Relaxed structures: P63/mcm Ti5Si3(10-10) on C2/m As2Te3(001)

4 cells of Ti5Si3(10-10) on 5 of As2Te3(001), with [1-21-6] along [1-50]; the film is strained by −1.5% and −1.5% in the plane and +1.1% along its normal. The learned potential PET-MAD placed the film on the substrate, for up to three pairs of terminations. DFT then relaxed up to 6 Å on each side of the interface, with the rest of the substrate held and the rest of the film rigid, and the same atoms of each slab alone.

The strained slab of P63/mcm Ti5Si3(10-10) alone (48 Si and 80 Ti atoms), relaxed in r2SCAN+rVV10:
128
Lattice="-10.0541 -7.3267 0 10.0541 -7.3267 0 0 0 25.6" pbc="T T F"
Ti -3.317 -11.898 7.171
Ti 1.709 -11.898 7.172
Ti -5.831 -9.872 7.173
Ti -0.805 -9.873 7.173
Ti 4.222 -9.872 7.174
Ti -3.317 -4.571 7.173
Ti 1.711 -4.571 7.172
Ti -0.804 -2.545 7.174
Ti -9.601 -7.221 7.594
Ti -7.087 -7.222 7.594
Ti -4.574 -7.221 7.594
Ti -2.059 -7.222 7.596
Ti 0.453 -7.221 7.592
Ti 2.967 -7.222 7.597
Ti 5.481 -7.221 7.592
Ti 7.994 -7.222 7.595
Si -0.804 -12.306 7.866
Si -3.318 -9.464 7.862
Si 1.708 -9.464 7.862
Si 6.736 -9.464 7.864
Si -5.831 -4.98 7.867
Si -0.803 -4.98 7.867
Si 4.224 -4.979 7.866
Si 1.709 -2.137 7.863
Si 1.711 -13.141 9.394
Si -5.83 -8.629 9.395
Si -0.801 -8.629 9.395
Si 4.226 -8.629 9.395
Si -3.316 -5.814 9.394
Si 1.709 -5.814 9.394
Si 6.737 -5.814 9.394
Si -0.803 -1.302 9.395
Ti -4.574 -10.885 9.716
Ti -2.06 -10.884 9.715
Ti 0.454 -10.886 9.716
Ti 2.967 -10.884 9.715
Ti -4.574 -3.559 9.716
Ti -2.06 -3.558 9.715
Ti 0.454 -3.558 9.716
Ti 2.967 -3.558 9.715
Ti -0.803 -13.606 10.283
Ti -8.344 -8.164 10.28
Ti -3.316 -8.164 10.28
Ti 1.712 -8.164 10.28
Ti 6.738 -8.163 10.281
Ti -5.83 -6.28 10.283
Ti -0.803 -6.28 10.283
Ti 4.223 -6.28 10.282
Ti 1.71 -12.767 11.904
Si -0.804 -11.653 11.893
Si -3.316 -10.115 11.893
Si 1.711 -10.115 11.893
Ti -5.83 -9.001 11.904
Ti -0.803 -9.001 11.904
Ti 4.224 -9.001 11.904
Ti -3.317 -5.441 11.904
Ti 1.71 -5.441 11.904
Ti 6.737 -5.44 11.904
Si -5.831 -4.327 11.893
Si -0.804 -4.327 11.893
Si 4.223 -4.327 11.893
Si -3.316 -2.789 11.893
Si 1.711 -2.788 11.893
Ti -0.803 -1.675 11.904
Ti -0.806 -13.62 13.538
Ti -8.341 -8.146 13.533
Ti -3.314 -8.146 13.533
Ti 1.713 -8.146 13.533
Ti 6.74 -8.146 13.533
Ti -5.833 -6.293 13.538
Ti -0.806 -6.293 13.538
Ti 4.221 -6.293 13.538
Ti -4.574 -10.884 14.037
Ti -2.06 -10.882 14.037
Ti 0.453 -10.884 14.037
Ti 2.967 -10.882 14.037
Ti -4.574 -3.557 14.037
Ti -2.06 -3.556 14.037
Ti 0.453 -3.557 14.037
Ti 2.967 -3.556 14.037
Si 1.711 -13.112 14.45
Si -5.827 -8.655 14.451
Si -0.801 -8.655 14.451
Si 4.227 -8.655 14.451
Si -3.316 -5.785 14.45
Si 1.711 -5.785 14.45
Si 6.738 -5.785 14.45
Si -0.801 -1.329 14.451
Si -0.805 -12.302 15.825
Si -3.318 -9.464 15.822
Si 1.709 -9.464 15.822
Si 6.736 -9.464 15.822
Si -5.832 -4.975 15.825
Si -0.805 -4.975 15.825
Si 4.222 -4.975 15.825
Si 1.709 -2.138 15.822
Ti -9.6 -7.219 16.238
Ti -7.087 -7.221 16.242
Ti -4.573 -7.219 16.238
Ti -2.06 -7.221 16.242
Ti 0.454 -7.219 16.238
Ti 2.967 -7.221 16.242
Ti 5.481 -7.219 16.238
Ti 7.994 -7.221 16.242
Ti -3.319 -11.826 16.797
Ti 1.708 -11.826 16.797
Ti -5.83 -9.94 16.795
Ti -0.803 -9.94 16.795
Ti 4.224 -9.94 16.795
Ti -3.319 -4.499 16.797
Ti 1.708 -4.499 16.797
Ti -0.803 -2.613 16.795
Ti -0.807 -12.676 18.271
Ti -3.315 -9.087 18.269
Ti 1.712 -9.087 18.269
Ti 6.739 -9.087 18.269
Ti -5.835 -5.349 18.271
Ti -0.807 -5.349 18.271
Ti 4.22 -5.349 18.271
Ti 1.712 -1.76 18.269
Si -5.826 -7.976 18.409
Si -0.799 -7.976 18.409
Si 4.228 -7.976 18.409
Si -8.35 -6.46 18.408
Si -3.323 -6.46 18.408
Si 1.704 -6.46 18.408
Si 6.731 -6.46 18.408
Si -0.799 -0.65 18.409

The interface (60 As, 48 Si, 90 Te and 80 Ti atoms), relaxed in r2SCAN+rVV10:
278
Lattice="-10.0541 -7.3267 0 10.0541 -7.3267 0 0 0 56" pbc="T T F"
As -6.018 -7.676 7.391
As -1.996 -7.676 7.391
As 2.025 -7.676 7.391
As 6.047 -7.676 7.391
As 0.014 -0.349 7.391
Te 0.003 -12.551 8.238
Te -6.029 -5.224 8.238
Te -2.008 -5.224 8.238
Te 2.014 -5.224 8.238
Te 6.036 -5.224 8.238
Te -8.029 -8.746 8.828
Te -4.008 -8.746 8.828
Te 0.014 -8.746 8.828
Te 4.036 -8.746 8.828
Te 8.057 -8.746 8.828
As -8.047 -6.027 10.207
As -4.025 -6.027 10.207
As -0.003 -6.027 10.207
As 4.018 -6.027 10.207
As 8.04 -6.027 10.207
Te -2.01 -10.848 11.304
Te 2.012 -10.848 11.304
Te -4.021 -3.521 11.304
Te 0.001 -3.521 11.304
Te 4.022 -3.521 11.304
Te -0.002 -14.357 11.96
Te -6.034 -7.03 11.96
Te -2.012 -7.03 11.96
Te 2.009 -7.03 11.96
Te 6.031 -7.03 11.96
As 0 -11.829 13.056
As -6.032 -4.503 13.056
As -2.011 -4.503 13.056
As 2.011 -4.503 13.056
As 6.032 -4.503 13.056
Te -4.022 -9.211 14.516
Te 0 -9.211 14.516
Te 4.022 -9.211 14.516
Te -2.011 -1.884 14.516
Te 2.011 -1.884 14.516
Te -2.011 -12.734 14.988
Te 2.011 -12.734 14.988
Te -4.022 -5.407 14.988
Te 0 -5.407 14.988
Te 4.022 -5.407 14.988
As -2.011 -10.3 16.014
As 2.011 -10.3 16.014
As -4.022 -2.974 16.014
As 0 -2.974 16.014
As 4.022 -2.974 16.014
As 0 -14.109 17.268
As -6.032 -6.782 17.268
As -2.011 -6.782 17.268
As 2.011 -6.782 17.268
As 6.032 -6.782 17.268
Te -4.022 -11.675 18.294
Te 0 -11.675 18.294
Te 4.022 -11.675 18.294
Te -2.011 -4.349 18.294
Te 2.011 -4.349 18.294
Te -8.043 -7.872 18.766
Te -4.022 -7.872 18.766
Te 0 -7.872 18.766
Te 4.022 -7.872 18.766
Te 8.043 -7.872 18.766
As -2.011 -12.58 20.225
As 2.011 -12.58 20.225
As -4.022 -5.253 20.225
As 0 -5.253 20.225
As 4.022 -5.253 20.225
Te -6.032 -10.048 21.311
Te -2.011 -10.048 21.311
Te 2.011 -10.048 21.311
Te 6.032 -10.048 21.311
Te 0 -2.721 21.311
Te 0 -13.552 21.96
Te -6.032 -6.225 21.96
Te -2.011 -6.225 21.96
Te 2.011 -6.225 21.96
Te 6.032 -6.225 21.96
As -4.022 -11.02 23.046
As 0 -11.02 23.046
As 4.022 -11.02 23.046
As -2.011 -3.693 23.046
As 2.011 -3.693 23.046
Te -8.043 -8.401 24.505
Te -4.022 -8.401 24.505
Te 0 -8.401 24.505
Te 4.022 -8.401 24.505
Te 8.043 -8.401 24.505
Te -2.011 -11.924 24.977
Te 2.011 -11.924 24.977
Te -4.022 -4.597 24.977
Te 0 -4.597 24.977
Te 4.022 -4.597 24.977
As -6.033 -9.491 26.003
As -2.011 -9.491 26.003
As 2.011 -9.491 26.003
As 6.032 -9.491 26.003
As 0 -2.164 26.003
As 0 -13.299 27.257
As -6.032 -5.972 27.257
As -2.011 -5.972 27.257
As 2.011 -5.972 27.257
As 6.032 -5.972 27.257
Te -4.022 -10.866 28.284
Te 0 -10.866 28.284
Te 4.022 -10.866 28.284
Te -2.011 -3.539 28.284
Te 2.011 -3.539 28.284
Te -8.043 -7.062 28.755
Te -4.022 -7.062 28.755
Te 0 -7.062 28.755
Te 4.022 -7.062 28.755
Te 8.043 -7.062 28.755
As -2.011 -11.77 30.215
As 2.011 -11.77 30.215
As -4.022 -4.444 30.215
As 0 -4.443 30.215
As 4.022 -4.444 30.215
Te 2.015 -9.273 31.346
Te -2.002 -9.276 31.37
Te -0.02 -2.029 31.528
Te -5.97 -9.358 31.564
Te 5.976 -9.39 31.628
Te 6.024 -5.552 31.806
Te -6.051 -5.533 31.912
Te -2.009 -5.499 31.884
Te 2.043 -5.539 31.883
Te -0.001 -12.718 31.956
As 0.034 -10.192 32.845
As -1.954 -3.105 33.121
As -4.09 -10.503 33.164
As 4.232 -10.615 33.324
As 2.088 -3.276 33.301
Te 7.5 -7.509 34.601
Te -3.786 -7.865 34.74
Te 0.033 -4.585 34.843
Te -4.069 -4.702 34.878
Te 4.174 -4.485 34.852
Te -1.923 -12.149 35.012
Te 0.35 -7.397 34.963
Te 1.822 -12.172 35.109
Te -8.779 -7.823 35.092
Te 3.905 -7.657 35.132
As -5.517 -9.075 36.451
As 1.567 -9.932 36.941
As 5.876 -9.637 36.87
As -1.029 -2.273 36.884
As -1.568 -9.852 36.958
Ti 2.201 -7.617 37.265
Si -0.049 -14.433 37.374
Si -2.788 -12.489 37.421
Ti -0.103 -11.784 37.373
Ti -2.961 -7.929 37.441
Ti 7.411 -7.851 37.394
Si -0.445 -6.97 37.432
Si 4.807 -6.786 37.386
Si -2.466 -5.388 37.427
Si -5.423 -6.901 37.542
Si -7.556 -5.549 37.489
Si 2.463 -5.122 37.469
Ti -5.119 -4.442 37.47
Ti -7.687 -8.27 37.561
Ti 0.022 -4.317 37.589
Ti 4.817 -4.037 37.554
Ti -0.168 -8.919 39.035
Ti -2.63 -3.371 38.973
Ti 2.383 -10.829 39.145
Ti -2.683 -10.707 39.144
Ti 4.859 -8.842 39.087
Ti -5.209 -8.873 39.172
Ti 2.381 -3.392 39.23
Ti -0.121 -1.589 39.186
Ti -1.427 -13.464 39.448
Ti 1.094 -13.509 39.502
Ti 1.078 -6.157 39.503
Ti -3.931 -6.142 39.543
Ti 6.117 -6.135 39.521
Ti 3.605 -6.124 39.554
Ti -6.445 -6.157 39.724
Ti -1.433 -6.145 39.66
Si 2.334 -8.376 39.941
Si -0.145 -11.28 39.993
Si -2.69 -8.36 40.022
Si 7.379 -8.353 39.986
Si -5.142 -3.902 39.993
Si -7.706 -8.37 40.097
Si -0.143 -3.94 40.082
Si 4.895 -3.909 40.072
Si -2.679 -12.063 41.384
Si 2.302 -12.058 41.42
Si -5.154 -7.569 41.443
Si -0.143 -7.585 41.373
Si 4.871 -7.55 41.378
Si -2.699 -4.691 41.379
Si 2.323 -4.743 41.424
Si -0.168 -0.222 41.397
Ti -6.444 -9.813 41.831
Ti -3.92 -9.805 41.824
Ti -1.411 -9.814 41.771
Ti 1.101 -9.81 41.775
Ti 3.605 -9.807 41.772
Ti 6.114 -9.784 41.782
Ti -1.425 -2.469 41.789
Ti 1.091 -2.483 41.839
Ti -0.178 -12.54 42.333
Ti -2.665 -7.054 42.331
Ti 2.36 -7.095 42.316
Ti 7.372 -7.074 42.313
Ti -5.203 -5.206 42.329
Ti 4.861 -5.226 42.344
Ti -7.695 -7.059 42.368
Ti -0.172 -5.243 42.35
Ti -2.678 -11.71 43.952
Ti 2.349 -11.71 43.952
Si -5.19 -10.576 43.952
Si -0.163 -10.576 43.952
Si 4.864 -10.576 43.952
Si -7.701 -9.038 43.951
Si -2.674 -9.038 43.951
Si 2.353 -9.038 43.951
Si 7.38 -9.038 43.951
Ti -5.186 -7.904 43.953
Ti -0.159 -7.904 43.953
Ti 4.868 -7.904 43.953
Ti -2.678 -4.383 43.952
Ti 2.349 -4.383 43.952
Si -0.163 -3.25 43.952
Ti -0.159 -0.577 43.953
Ti -0.162 -12.538 45.551
Ti -7.701 -7.08 45.554
Ti -2.674 -7.08 45.554
Ti 2.353 -7.08 45.554
Ti 7.38 -7.08 45.554
Ti -5.189 -5.211 45.551
Ti -0.162 -5.211 45.551
Ti 4.865 -5.211 45.551
Ti -6.446 -9.806 46.122
Ti -3.931 -9.809 46.124
Ti -1.419 -9.806 46.122
Ti 1.096 -9.809 46.124
Ti 3.608 -9.806 46.122
Ti 6.123 -9.809 46.124
Ti -1.419 -2.48 46.122
Ti 1.096 -2.482 46.124
Si -2.674 -12.062 46.459
Si 2.353 -12.062 46.459
Si -5.185 -7.554 46.46
Si -0.158 -7.554 46.46
Si 4.869 -7.554 46.46
Si -2.674 -4.735 46.459
Si 2.353 -4.735 46.459
Si -0.158 -0.227 46.46
Si -0.163 -11.237 47.959
Si -7.702 -8.381 47.965
Si -2.675 -8.381 47.965
Si 2.352 -8.381 47.965
Si 7.379 -8.381 47.965
Si -5.19 -3.91 47.959
Si -0.163 -3.91 47.959
Si 4.864 -3.91 47.959
Ti -1.419 -13.472 48.247
Ti 1.094 -13.47 48.249
Ti -6.446 -6.145 48.247
Ti -3.933 -6.143 48.249
Ti -1.419 -6.145 48.247
Ti 1.094 -6.143 48.249
Ti 3.608 -6.145 48.247
Ti 6.121 -6.143 48.249
Ti -2.678 -10.8 48.675
Ti 2.349 -10.8 48.675
Ti -5.188 -8.817 48.674
Ti -0.161 -8.817 48.674
Ti 4.866 -8.817 48.674
Ti -2.677 -3.473 48.675
Ti 2.349 -3.473 48.675
Ti -0.161 -1.49 48.674

The strained slab of P63/mcm Ti5Si3(10-10) alone (48 Si and 80 Ti atoms), relaxed in r2SCAN+rVV10:
128
Lattice="-10.0541 -7.3267 0 10.0541 -7.3267 0 0 0 25.6" pbc="T T F"
Si -0.177 -14.201 7.159
Si -2.651 -12.707 7.159
Si 2.377 -12.704 7.158
Si -5.198 -6.875 7.159
Si -0.175 -6.876 7.158
Si 4.856 -6.875 7.159
Si -2.653 -5.38 7.159
Si 2.377 -5.378 7.158
Ti -0.145 -11.576 7.299
Ti -7.707 -8.002 7.299
Ti -2.679 -8.005 7.299
Ti 2.348 -8.002 7.299
Ti 7.375 -8.005 7.3
Ti -5.173 -4.249 7.299
Ti -0.145 -4.25 7.299
Ti 4.881 -4.25 7.299
Ti -2.669 -10.734 8.787
Ti 2.358 -10.733 8.787
Ti -5.184 -8.848 8.787
Ti -0.157 -8.848 8.787
Ti 4.87 -8.847 8.787
Ti -2.669 -3.407 8.787
Ti 2.358 -3.406 8.787
Ti -0.157 -1.521 8.787
Ti -1.413 -13.454 9.334
Ti 1.101 -13.454 9.326
Ti -6.439 -6.128 9.332
Ti -3.926 -6.127 9.329
Ti -1.413 -6.127 9.333
Ti 1.101 -6.127 9.326
Ti 3.615 -6.128 9.332
Ti 6.128 -6.127 9.33
Si -0.153 -11.207 9.758
Si -7.7 -8.373 9.758
Si -2.673 -8.374 9.758
Si 2.354 -8.373 9.758
Si 7.381 -8.374 9.758
Si -5.18 -3.88 9.758
Si -0.153 -3.88 9.758
Si 4.874 -3.881 9.758
Si -2.674 -12.026 11.135
Si 2.353 -12.026 11.134
Si -5.178 -7.555 11.134
Si -0.15 -7.555 11.134
Si 4.876 -7.555 11.134
Si -2.674 -4.699 11.134
Si 2.353 -4.7 11.134
Si -0.15 -0.229 11.134
Ti -6.44 -9.79 11.541
Ti -3.926 -9.791 11.542
Ti -1.412 -9.79 11.541
Ti 1.101 -9.791 11.542
Ti 3.614 -9.791 11.541
Ti 6.128 -9.791 11.543
Ti -1.412 -2.464 11.541
Ti 1.101 -2.464 11.542
Ti -0.159 -12.527 12.068
Ti -7.693 -7.054 12.069
Ti -2.666 -7.054 12.069
Ti 2.361 -7.054 12.07
Ti 7.388 -7.054 12.069
Ti -5.186 -5.2 12.068
Ti -0.159 -5.2 12.069
Ti 4.868 -5.201 12.068
Ti -2.672 -11.694 13.691
Ti 2.356 -11.694 13.691
Si -5.184 -10.56 13.69
Si -0.157 -10.56 13.69
Si 4.87 -10.56 13.69
Si -7.695 -9.022 13.69
Si -2.668 -9.022 13.69
Si 2.359 -9.022 13.69
Si 7.386 -9.022 13.69
Ti -5.18 -7.888 13.691
Ti -0.153 -7.888 13.691
Ti 4.874 -7.888 13.691
Ti -2.672 -4.367 13.691
Ti 2.355 -4.367 13.691
Si -0.157 -3.234 13.69
Ti -0.153 -0.561 13.691
Ti -0.156 -12.522 15.289
Ti -7.695 -7.064 15.292
Ti -2.668 -7.064 15.292
Ti 2.359 -7.064 15.292
Ti 7.386 -7.064 15.292
Ti -5.183 -5.195 15.289
Ti -0.156 -5.195 15.289
Ti 4.871 -5.195 15.289
Ti -6.44 -9.79 15.861
Ti -3.925 -9.793 15.862
Ti -1.413 -9.79 15.861
Ti 1.102 -9.793 15.862
Ti 3.614 -9.79 15.861
Ti 6.129 -9.793 15.862
Ti -1.413 -2.464 15.861
Ti 1.102 -2.466 15.862
Si -2.668 -12.046 16.198
Si 2.359 -12.046 16.198
Si -5.18 -7.538 16.198
Si -0.152 -7.538 16.198
Si 4.875 -7.538 16.198
Si -2.668 -4.719 16.198
Si 2.359 -4.719 16.198
Si -0.152 -0.212 16.198
Si -0.157 -11.221 17.697
Si -7.696 -8.366 17.704
Si -2.669 -8.366 17.704
Si 2.358 -8.365 17.704
Si 7.385 -8.365 17.704
Si -5.184 -3.894 17.697
Si -0.157 -3.894 17.697
Si 4.87 -3.894 17.697
Ti -1.413 -13.456 17.985
Ti 1.1 -13.454 17.988
Ti -6.44 -6.129 17.985
Ti -3.927 -6.127 17.988
Ti -1.413 -6.129 17.985
Ti 1.1 -6.127 17.988
Ti 3.614 -6.129 17.985
Ti 6.127 -6.127 17.988
Ti -2.672 -10.784 18.414
Ti 2.356 -10.784 18.414
Ti -5.182 -8.801 18.412
Ti -0.155 -8.801 18.412
Ti 4.872 -8.801 18.412
Ti -2.671 -3.457 18.414
Ti 2.356 -3.457 18.414
Ti -0.155 -1.474 18.412

The interface (60 As, 48 Si, 90 Te and 80 Ti atoms), relaxed in r2SCAN+rVV10:
278
Lattice="-10.0541 -7.3267 0 10.0541 -7.3267 0 0 0 56" pbc="T T F"
As -6.018 -7.676 7.19
As -1.996 -7.676 7.19
As 2.025 -7.676 7.19
As 6.047 -7.676 7.19
As 0.014 -0.349 7.19
Te 0.003 -12.551 8.037
Te -6.029 -5.224 8.037
Te -2.008 -5.224 8.037
Te 2.014 -5.224 8.037
Te 6.036 -5.224 8.037
Te -8.029 -8.746 8.628
Te -4.008 -8.746 8.628
Te 0.014 -8.746 8.628
Te 4.036 -8.746 8.628
Te 8.057 -8.746 8.628
As -8.047 -6.027 10.007
As -4.025 -6.027 10.007
As -0.003 -6.027 10.007
As 4.018 -6.027 10.007
As 8.04 -6.027 10.007
Te -2.01 -10.848 11.103
Te 2.012 -10.848 11.103
Te -4.021 -3.521 11.103
Te 0.001 -3.521 11.103
Te 4.022 -3.521 11.103
Te -0.002 -14.357 11.759
Te -6.034 -7.03 11.759
Te -2.012 -7.03 11.759
Te 2.009 -7.03 11.759
Te 6.031 -7.03 11.759
As 0 -11.829 12.855
As -6.032 -4.503 12.855
As -2.011 -4.503 12.855
As 2.011 -4.503 12.855
As 6.032 -4.503 12.855
Te -4.022 -9.211 14.315
Te 0 -9.211 14.315
Te 4.022 -9.211 14.315
Te -2.011 -1.884 14.315
Te 2.011 -1.884 14.315
Te -2.011 -12.734 14.787
Te 2.011 -12.734 14.787
Te -4.022 -5.407 14.787
Te 0 -5.407 14.787
Te 4.022 -5.407 14.787
As -2.011 -10.3 15.813
As 2.011 -10.3 15.813
As -4.022 -2.974 15.813
As 0 -2.974 15.813
As 4.022 -2.974 15.813
As 0 -14.109 17.067
As -6.032 -6.782 17.067
As -2.011 -6.782 17.067
As 2.011 -6.782 17.067
As 6.032 -6.782 17.067
Te -4.022 -11.675 18.093
Te 0 -11.675 18.093
Te 4.022 -11.675 18.093
Te -2.011 -4.349 18.093
Te 2.011 -4.349 18.093
Te -8.043 -7.872 18.565
Te -4.022 -7.872 18.565
Te 0 -7.872 18.565
Te 4.022 -7.872 18.565
Te 8.043 -7.872 18.565
As -2.011 -12.58 20.024
As 2.011 -12.58 20.024
As -4.022 -5.253 20.024
As 0 -5.253 20.024
As 4.022 -5.253 20.024
Te -6.032 -10.048 21.11
Te -2.011 -10.048 21.11
Te 2.011 -10.048 21.11
Te 6.032 -10.048 21.11
Te 0 -2.721 21.11
Te 0 -13.552 21.76
Te -6.032 -6.225 21.76
Te -2.011 -6.225 21.76
Te 2.011 -6.225 21.76
Te 6.032 -6.225 21.76
As -4.022 -11.02 22.845
As 0 -11.02 22.845
As 4.022 -11.02 22.845
As -2.011 -3.693 22.845
As 2.011 -3.693 22.845
Te -8.043 -8.401 24.305
Te -4.022 -8.401 24.305
Te 0 -8.401 24.305
Te 4.022 -8.401 24.305
Te 8.043 -8.401 24.305
Te -2.011 -11.924 24.776
Te 2.011 -11.924 24.776
Te -4.022 -4.597 24.776
Te 0 -4.597 24.776
Te 4.022 -4.597 24.776
As -6.033 -9.491 25.803
As -2.011 -9.491 25.803
As 2.011 -9.491 25.803
As 6.032 -9.491 25.803
As 0 -2.164 25.803
As 0 -13.299 27.057
As -6.032 -5.972 27.057
As -2.011 -5.972 27.057
As 2.011 -5.972 27.057
As 6.032 -5.972 27.057
Te -4.022 -10.866 28.083
Te 0 -10.866 28.083
Te 4.022 -10.866 28.083
Te -2.011 -3.539 28.083
Te 2.011 -3.539 28.083
Te -8.043 -7.062 28.555
Te -4.022 -7.062 28.555
Te 0 -7.062 28.555
Te 4.022 -7.062 28.555
Te 8.043 -7.062 28.555
As -2.011 -11.77 30.014
As 2.011 -11.77 30.014
As -4.022 -4.444 30.014
As 0 -4.443 30.014
As 4.022 -4.444 30.014
Te 6.053 -9.17 30.968
Te -2.005 -9.133 31.017
Te -0.099 -1.84 31.036
Te -6.043 -9.201 31.155
Te 2.086 -9.151 31.153
Te 6.04 -5.357 31.639
Te 0.011 -12.703 31.706
Te -6.024 -5.388 31.7
Te -1.998 -5.31 31.741
Te 2.031 -5.367 31.834
As 1.971 -2.877 32.648
As -2.095 -2.678 32.647
As -3.947 -9.78 32.754
As 0.088 -9.825 32.838
As 4.062 -9.849 32.862
Te -4.07 -7.349 33.893
Te 7.366 -7.272 33.922
Te -0.179 -7.421 34.094
Te 4.263 -7.438 34.223
Te 2.081 -10.694 34.879
Te -7.706 -6.669 34.885
As 0.25 -0.931 35.183
As 2.536 -2.012 35.446
Te -0.896 -11.753 35.712
As 1.944 -7.885 35.668
Te -4.873 -4.406 35.717
Te -0.606 -4.327 35.689
Te 4.959 -4.286 35.731
As 7.187 -8.439 36.243
As -3.136 -8.343 36.163
Si 4.712 -7.851 37.221
Si -0.401 -7.825 37.317
Si -2.88 -12.309 37.373
Si -5.243 -7.826 37.379
Si -2.882 -4.975 37.352
Si 2.147 -5.027 37.364
Si -0.502 -0.45 37.368
Si 2.108 -12.404 37.471
Ti 0.879 -10.098 37.494
Ti 3.414 -10.146 37.51
Ti 0.892 -2.768 37.506
Ti -7.835 -7.503 37.638
Ti 3.434 -2.822 37.635
Ti -4.11 -10.067 37.734
Ti -1.636 -10.006 37.671
Ti -1.637 -2.744 37.716
Ti 5.905 -10.057 37.762
Ti 2.134 -7.382 38.118
Ti -0.348 -12.808 38.325
Ti -5.451 -5.529 38.313
Ti -0.329 -5.507 38.258
Ti 4.634 -5.53 38.258
Ti -2.848 -7.228 38.402
Ti 7.143 -7.226 38.432
Si 2.159 -9.325 39.749
Si 2.142 -1.921 39.72
Si -0.326 -10.792 39.813
Si 4.591 -10.828 39.824
Ti 4.668 -8.178 39.84
Ti -2.884 -4.574 39.847
Si -0.331 -3.496 39.805
Si 4.669 -3.53 39.835
Ti -0.338 -0.849 39.843
Ti 2.138 -11.965 39.907
Ti -2.857 -11.898 39.858
Si -2.841 -9.271 39.858
Si 7.201 -9.272 39.861
Ti -5.382 -8.203 39.879
Ti -0.339 -8.16 39.871
Ti 2.163 -4.605 39.865
Ti -7.894 -7.298 41.422
Ti 2.16 -7.314 41.413
Ti -0.366 -12.764 41.466
Ti -2.868 -7.309 41.482
Ti 7.182 -7.308 41.48
Ti 4.674 -5.456 41.47
Ti -5.377 -5.445 41.478
Ti -0.359 -5.444 41.462
Ti -4.136 -10.045 41.982
Ti -1.604 -10.045 41.994
Ti 0.906 -10.034 41.975
Ti 3.403 -10.035 41.982
Ti 5.916 -10.048 41.975
Ti -1.601 -2.722 41.983
Ti 0.908 -2.704 41.957
Ti 3.402 -2.705 41.955
Si -2.872 -12.273 42.388
Si 2.155 -12.273 42.388
Si -5.382 -7.808 42.39
Si -0.355 -7.808 42.39
Si 4.672 -7.808 42.39
Si -2.872 -4.947 42.388
Si 2.155 -4.947 42.388
Si -0.355 -0.481 42.39
Si -0.357 -11.471 43.785
Si -7.899 -8.609 43.783
Si -2.871 -8.609 43.783
Si 2.155 -8.609 43.783
Si 7.183 -8.609 43.783
Si -5.384 -4.144 43.785
Si -0.357 -4.144 43.785
Si 4.67 -4.144 43.785
Ti 0.9 -13.702 44.179
Ti -6.641 -6.376 44.179
Ti -4.127 -6.376 44.179
Ti -1.614 -6.376 44.179
Ti 0.9 -6.376 44.179
Ti 3.413 -6.376 44.179
Ti 5.927 -6.376 44.179
Ti 8.44 -6.376 44.179
Ti -2.873 -10.97 44.696
Ti 2.154 -10.97 44.696
Ti -5.385 -9.11 44.696
Ti -0.358 -9.11 44.696
Ti 4.669 -9.11 44.696
Ti -2.873 -3.643 44.696
Ti 2.154 -3.643 44.696
Ti -0.358 -1.783 44.696
Si 2.155 -12.923 46.339
Ti -0.357 -11.772 46.293
Ti -7.898 -8.307 46.293
Ti -2.871 -8.307 46.293
Ti 2.156 -8.307 46.293
Ti 7.183 -8.307 46.293
Si -5.383 -7.156 46.341
Si -0.356 -7.156 46.341
Si 4.671 -7.156 46.341
Si 9.698 -7.156 46.341
Si -2.872 -5.596 46.339
Si 2.155 -5.596 46.339
Si 7.182 -5.596 46.339
Ti -5.384 -4.445 46.293
Ti -0.357 -4.445 46.293
Ti 4.67 -4.445 46.293
Ti -2.869 -10.989 48.008
Ti 2.158 -10.989 48.008
Ti -5.384 -9.088 48.013
Ti -0.357 -9.088 48.013
Ti 4.67 -9.088 48.013
Ti -2.869 -3.662 48.008
Ti 2.158 -3.662 48.008
Ti -0.357 -1.761 48.013
Ti 0.9 -13.7 48.504
Ti -6.646 -6.377 48.5
Ti -4.126 -6.373 48.504
Ti -1.619 -6.377 48.5
Ti 0.9 -6.373 48.504
Ti 3.409 -6.377 48.5
Ti 5.928 -6.373 48.504
Ti 8.436 -6.377 48.5
Si -0.361 -11.482 48.858
Si -7.901 -8.596 48.859
Si -2.874 -8.596 48.859
Si 2.153 -8.596 48.859
Si 7.18 -8.596 48.859
Si -5.388 -4.155 48.858
Si -0.361 -4.155 48.858
Si 4.666 -4.155 48.858
